Relaxed point defects in MgBe2N2 (Pnma)

Each is one defect in a periodic cell, named by the atoms that it adds and removes. Nearby atoms may have rearranged, and its site needn't be the most stable one. Unless it was free, the lattice is the bulk crystal's, which may come from another functional.

C in place of one N atom (Be48CMg24N47, charge +1, atomic moments summing to 1.3 μB), loosely relaxed in r2SCAN+rVV10:
120
Lattice="-7.1192 0 7.3733 -7.1192 0 -7.3733 -7.1192 -8.6614 0" pbc="T T T"
Be -13.557 -7.94 -6.959
N -7.071 -0.724 -6.169
Mg -8.792 -2.175 -6.065
Mg -12.368 -7.939 -5.002
Mg -12.388 -5.016 -5.029
N -10.641 -6.478 -4.909
N -10.63 -3.608 -4.891
Be -14.557 -6.5 -4.462
Be -7.43 -3.607 -4.457
Be -7.438 -0.718 -4.463
Be -9.98 -5.036 -4.114
Be -9.998 -2.163 -4.1
N -15.394 -7.94 -3.92
N -8.276 -5.045 -3.931
N -8.27 -2.162 -3.923
N -5.954 -0.721 -3.452
N -13.071 -6.498 -3.447
Be -11.387 -6.402 -3.357
N -13.077 -3.615 -3.443
Be -4.262 -0.803 -3.359
Be -11.367 -3.601 -3.288
Be -11.362 -0.727 -3.269
Be -13.936 -7.941 -2.904
Be -13.927 -5.051 -2.903
Be -6.807 -2.169 -2.906
N -17.853 -7.941 -2.488
N -10.714 -5.061 -2.489
N -10.725 -2.178 -2.491
C -10.785 -7.95 -2.445
Mg -16.127 -6.495 -2.384
Mg -8.961 -6.444 -2.368
Mg -8.993 -3.598 -2.382
Mg -9.008 -0.726 -2.386
Mg -12.545 -6.497 -1.288
Mg -12.561 -3.611 -1.299
Mg -5.443 -3.61 -1.299
Mg -12.564 -0.722 -1.301
Mg -5.429 -0.73 -1.293
N -14.265 -7.941 -1.195
N -14.281 -5.051 -1.196
N -7.174 -5.056 -1.203
N -14.296 -2.162 -1.204
N -7.164 -2.168 -1.198
Be -17.484 -7.942 -0.78
Be -17.486 -5.052 -0.777
Be -10.363 -5.05 -0.755
Be -10.367 -2.167 -0.778
Be -3.247 -2.168 -0.759
Be -10.376 -7.93 -0.694
Be -14.912 -6.499 -0.417
Be -7.798 -6.498 -0.402
Be -14.918 -3.607 -0.414
Be -7.8 -3.61 -0.413
Be -7.793 -0.72 -0.418
N -9.519 -0.721 -0.251
N -16.639 -6.497 -0.247
N -9.516 -6.491 -0.222
N -16.638 -3.608 -0.241
N -9.52 -3.609 -0.24
N -2.399 -0.72 -0.234
N -18.961 -7.941 0.235
N -11.836 -5.059 0.243
N -4.722 -5.051 0.229
N -11.842 -2.171 0.227
N -4.717 -2.163 0.244
N -11.841 -7.941 0.294
Be -13.555 -7.942 0.435
Be -13.557 -5.053 0.416
Be -6.444 -5.053 0.403
Be -13.564 -2.165 0.401
Be -6.438 -2.166 0.414
Be -18.119 -6.496 0.752
Be -10.997 -6.49 0.801
Be -10.991 -3.611 0.766
Be -3.872 -3.609 0.766
Be -10.999 -0.726 0.751
Be -3.879 -0.726 0.796
N -14.202 -6.498 1.211
N -7.066 -6.495 1.207
N -14.186 -3.604 1.201
N -7.065 -3.613 1.203
N -7.082 -0.72 1.211
Mg -15.92 -7.94 1.29
Mg -8.792 -7.938 1.315
Mg -15.909 -5.055 1.285
Mg -8.791 -5.04 1.309
Mg -8.793 -2.159 1.287
Mg -12.383 -2.201 2.346
Mg -12.357 -7.942 2.409
Mg -12.364 -5.062 2.386
Mg -5.242 -2.16 2.385
N -10.632 -6.494 2.499
N -10.633 -3.618 2.483
N -10.637 -0.751 2.453
N -3.508 -0.729 2.496
Be -14.564 -6.487 2.921
Be -7.431 -3.611 2.916
Be -7.443 -0.733 2.92
Be -17.157 -7.953 3.246
Be -10.002 -7.941 3.277
Be -9.998 -5.058 3.275
Be -9.981 -2.187 3.258
N -8.275 -2.176 3.442
N -15.433 -7.942 3.482
N -8.272 -5.058 3.451
N -13.09 -6.499 3.928
N -13.077 -3.607 3.929
N -5.969 -0.721 3.929
Be -11.361 -6.496 4.104
Be -11.367 -3.617 4.086
Be -13.927 -7.94 4.473
Be -13.923 -5.051 4.459
Be -6.801 -2.171 4.46
N -10.729 -5.042 4.887
N -10.711 -2.158 4.883
Mg -8.993 -3.625 4.991
Mg -8.954 -0.784 5.003
Mg -12.564 -6.5 6.071
N -14.293 -7.94 6.178
Be -7.797 -0.716 6.97

C in place of one N atom (Be48CMg24N47, atomic moments summing to 0.6 μB), loosely relaxed in r2SCAN+rVV10:
120
Lattice="-7.1192 0 7.3733 -7.1192 0 -7.3733 -7.1192 -8.6614 0" pbc="T T T"
Be -13.553 -7.941 -6.947
N -7.068 -0.727 -6.169
Mg -8.791 -2.178 -6.07
Mg -12.338 -7.941 -4.974
Mg -12.36 -5.041 -5.005
N -10.622 -6.466 -4.925
N -10.63 -3.593 -4.896
Be -14.549 -6.498 -4.464
Be -7.429 -3.609 -4.458
Be -7.431 -0.721 -4.464
Be -9.989 -5.023 -4.116
Be -10 -2.153 -4.104
N -15.396 -7.941 -3.925
N -8.277 -5.042 -3.93
N -8.273 -2.162 -3.927
N -13.072 -6.492 -3.453
N -5.949 -0.726 -3.45
N -13.079 -3.609 -3.447
Be -11.342 -6.429 -3.301
Be -11.356 -3.592 -3.274
Be -4.219 -0.794 -3.303
Be -11.363 -0.72 -3.267
Be -13.92 -7.939 -2.913
Be -13.921 -5.055 -2.913
Be -6.801 -2.165 -2.911
N -17.854 -7.939 -2.488
C -10.81 -7.938 -2.467
N -10.716 -5.005 -2.493
N -10.729 -2.152 -2.491
Mg -16.126 -6.496 -2.39
Mg -9.012 -6.446 -2.374
Mg -9.004 -3.593 -2.386
Mg -9.006 -0.721 -2.39
Mg -12.53 -6.507 -1.299
Mg -12.56 -3.618 -1.306
Mg -5.44 -3.603 -1.305
Mg -12.569 -0.725 -1.301
Mg -5.412 -0.716 -1.3
N -14.263 -7.941 -1.197
N -14.28 -5.056 -1.199
N -7.175 -5.053 -1.203
N -14.296 -2.168 -1.202
N -7.162 -2.164 -1.199
Be -17.483 -7.94 -0.78
Be -17.486 -5.057 -0.781
Be -10.365 -5.042 -0.765
Be -10.367 -2.163 -0.782
Be -3.246 -2.179 -0.763
Be -10.386 -7.943 -0.715
Be -14.912 -6.503 -0.42
Be -7.801 -6.498 -0.409
Be -14.919 -3.614 -0.417
Be -7.8 -3.606 -0.418
Be -7.792 -0.716 -0.418
N -16.637 -6.501 -0.255
N -9.518 -0.719 -0.256
N -9.52 -6.489 -0.227
N -16.639 -3.619 -0.239
N -9.519 -3.6 -0.239
N -2.399 -0.732 -0.223
N -18.957 -7.941 0.236
N -11.837 -5.058 0.241
N -4.722 -5.048 0.226
N -11.84 -2.172 0.226
N -4.719 -2.162 0.242
N -11.843 -7.942 0.297
Be -13.556 -7.941 0.435
Be -13.557 -5.06 0.413
Be -6.44 -5.052 0.406
Be -13.559 -2.169 0.406
Be -6.438 -2.162 0.414
Be -18.117 -6.491 0.757
Be -10.996 -6.493 0.793
Be -10.992 -3.611 0.767
Be -3.873 -3.608 0.768
Be -10.996 -0.728 0.756
Be -3.875 -0.727 0.795
N -14.206 -6.501 1.212
N -7.071 -6.492 1.203
N -14.187 -3.609 1.199
N -7.069 -3.61 1.199
N -7.085 -0.718 1.213
Mg -15.933 -7.941 1.301
Mg -8.789 -7.94 1.306
Mg -15.916 -5.067 1.291
Mg -8.792 -5.042 1.301
Mg -8.797 -2.15 1.291
Mg -12.36 -7.94 2.409
Mg -12.363 -5.058 2.387
Mg -12.36 -2.18 2.368
Mg -5.244 -2.165 2.388
N -10.623 -0.755 2.449
N -10.632 -6.497 2.494
N -10.632 -3.627 2.478
N -3.516 -0.723 2.496
Be -14.569 -6.488 2.929
Be -7.43 -3.611 2.914
Be -7.453 -0.732 2.929
Be -17.17 -7.941 3.242
Be -10.005 -7.94 3.273
Be -10 -5.064 3.27
Be -9.988 -2.197 3.256
N -8.275 -5.057 3.444
N -8.278 -2.178 3.445
N -15.437 -7.94 3.488
N -13.093 -6.5 3.93
N -13.078 -3.61 3.925
N -5.974 -0.72 3.93
Be -11.363 -6.499 4.105
Be -11.357 -3.628 4.099
Be -13.938 -7.941 4.478
Be -13.928 -5.049 4.46
Be -6.809 -2.17 4.461
N -10.731 -5.067 4.883
N -10.714 -2.213 4.88
Mg -9.004 -3.627 4.988
Mg -9.015 -0.769 5.001
Mg -12.568 -6.497 6.072
N -14.286 -7.941 6.185
Be -7.8 -0.722 6.965
